Relaxed crystal structures

BaZrO3 (P63/mmc), relaxed in r2SCAN:
{"group": "P6_3/mmc", "cell": {"a": 6.011, "c": 10.164}, "sites": [["Ba", "2a", 0, 0, 0], ["Ba", "2c", "1/3", "2/3", 0.25], ["Zr", "4f", "1/3", "2/3", 0.6101], ["O", "6g", 0.5, 0, 0], ["O", "6h", 0.818, 0.636, 0.25]]}

K2Zr2O5 (C2/c), relaxed in r2SCAN:
{"group": "C2/c", "cell": {"a": 10.942, "b": 8.678, "c": 5.852, "beta": 92.38}, "sites": [["K", "8f", 0.8363, 0.423, 0.5247], ["Zr", "8f", 0.0763, 0.1608, 0.4745], ["O", "4e", 0, 0.3249, 0.25], ["O", "4e", 0, 0.7394, 0.25], ["O", "8f", 0.8961, 0.0511, 0.3663], ["O", "4d", 0.25, 0.25, 0.5]]}

Na2Zr2O5 (C2/c), relaxed in r2SCAN:
{"group": "C2/c", "cell": {"a": 10.506, "b": 8.336, "c": 5.833, "beta": 88.16}, "sites": [["Na", "8f", 0.8483, 0.4293, 0.5731], ["Zr", "8f", 0.0746, 0.1659, 0.4673], ["O", "4e", 0, 0.3436, 0.25], ["O", "4e", 0, 0.7238, 0.25], ["O", "8f", 0.8894, 0.0563, 0.3821], ["O", "4d", 0.25, 0.25, 0.5]]}

Cs2Zr2O5 (P-6m2), relaxed in r2SCAN:
{"group": "P-6m2", "cell": {"a": 6.357, "c": 10.638}, "sites": [["Cs", "1e", "2/3", "1/3", 0], ["Cs", "1d", "1/3", "2/3", 0.5], ["Cs", "2g", 0, 0, 0.1898], ["Zr", "2h", "1/3", "2/3", 0.1351], ["Zr", "2i", "2/3", "1/3", 0.312], ["O", "3j", 0.1968, 0.8032, 0], ["O", "6n", 0.4982, 0.5018, 0.2505], ["O", "1f", "2/3", "1/3", 0.5]]}

Rb2Zr2O5 (P-6m2), relaxed in r2SCAN:
{"group": "P-6m2", "cell": {"a": 6.243, "c": 10.632}, "sites": [["Rb", "1e", "2/3", "1/3", 0], ["Rb", "1d", "1/3", "2/3", 0.5], ["Rb", "2g", 0, 0, 0.1749], ["Zr", "2h", "1/3", "2/3", 0.1346], ["Zr", "2i", "2/3", "1/3", 0.3128], ["O", "3j", 0.1931, 0.8069, 0], ["O", "6n", 0.497, 0.503, 0.2503], ["O", "1f", "2/3", "1/3", 0.5]]}
